Relaxed structures from a DFT study of gaseous Ta(vinyl)Cl4; name: tetrachloro(vinyl)tantalum

They can include metastable forms and fragments. An ion may have rearranged or come apart. Learned potentials proposed many of the starting structures.

The neutral form of Ta(vinyl)Cl4 (2 C, 4 Cl, 3 H and 1 Ta atoms, singlet), relaxed in ωB97X-D3(BJ):
10
pbc="F F F"
Ta 0.041 -0.183 1.247
C -0.122 0.578 -1.725
C 0.199 -0.383 -0.858
H -0.168 0.381 -2.794
H -0.357 1.591 -1.415
H 0.411 -1.375 -1.25
Cl -1.919 0.616 2.095
Cl -0.795 -2.34 1.169
Cl 1.821 -0.842 2.501
Cl 0.889 1.956 1.032

The cation of Ta(vinyl)Cl4 (2 C, 4 Cl, 3 H and 1 Ta atoms, charge +1, doublet), relaxed in ωB97X-D3(BJ):
10
pbc="F F F"
Ta -1.027 -0.397 0.079
C 1.005 0.246 -0.807
C 1.045 0.457 0.565
H 0.713 1.048 -1.485
H 1.584 -0.57 -1.226
H 1.647 -0.073 1.292
Cl 0.138 1.805 1.167
Cl -2.724 0.941 -0.491
Cl -1.209 -1.268 2.135
Cl -1.171 -2.189 -1.229

The anion of Ta(vinyl)Cl4 (2 C, 4 Cl, 3 H and 1 Ta atoms, charge -1, doublet), relaxed in ωB97X-D3(BJ):
10
pbc="F F F"
Ta 0.033 -0.175 1.237
C -0.124 0.572 -1.707
C 0.239 -0.399 -0.861
H -0.233 0.4 -2.779
H -0.342 1.578 -1.359
H 0.446 -1.382 -1.289
Cl -2.048 0.68 1.896
Cl -0.837 -2.429 1.317
Cl 1.943 -0.913 2.375
Cl 0.923 2.067 1.17

The neutral form of Ta(vinyl)Cl3 (2 C, 3 Cl, 3 H and 1 Ta atoms, doublet), relaxed in ωB97X-D3(BJ):
9
pbc="F F F"
Ta -0.408 1.256 0.463
C 0.539 -1.609 -0.208
C 0.012 -0.452 -0.636
H 0.756 -2.428 -0.89
H 0.783 -1.778 0.837
H -0.202 -0.366 -1.707
Cl 0.106 0.619 2.589
Cl 0.937 2.978 -0.217
Cl -2.522 1.779 -0.23

The cation of Ta(vinyl)Cl3 (2 C, 3 Cl, 3 H and 1 Ta atoms, charge +1, singlet), relaxed in ωB97X-D3(BJ):
9
pbc="F F F"
Ta -0.369 1.217 0.433
C 0.503 -1.561 -0.201
C 0.079 -0.402 -0.734
H 0.731 -2.419 -0.83
H 0.639 -1.708 0.866
H -0.035 -0.317 -1.816
Cl 0.023 0.679 2.548
Cl 0.928 2.85 -0.301
Cl -2.498 1.662 0.035

The anion of Ta(vinyl)Cl3 (2 C, 3 Cl, 3 H and 1 Ta atoms, charge -1, singlet), relaxed in ωB97X-D3(BJ):
9
pbc="F F F"
Ta -0.065 0.911 0.355
C -0.229 -1.22 0.07
C 0.475 -0.376 -0.921
H 0.362 -1.895 0.7
H -1.197 -1.655 -0.205
H 0.983 -0.592 -1.855
Cl 1.19 0.747 2.362
Cl 0.887 2.778 -0.784
Cl -2.405 1.301 0.278
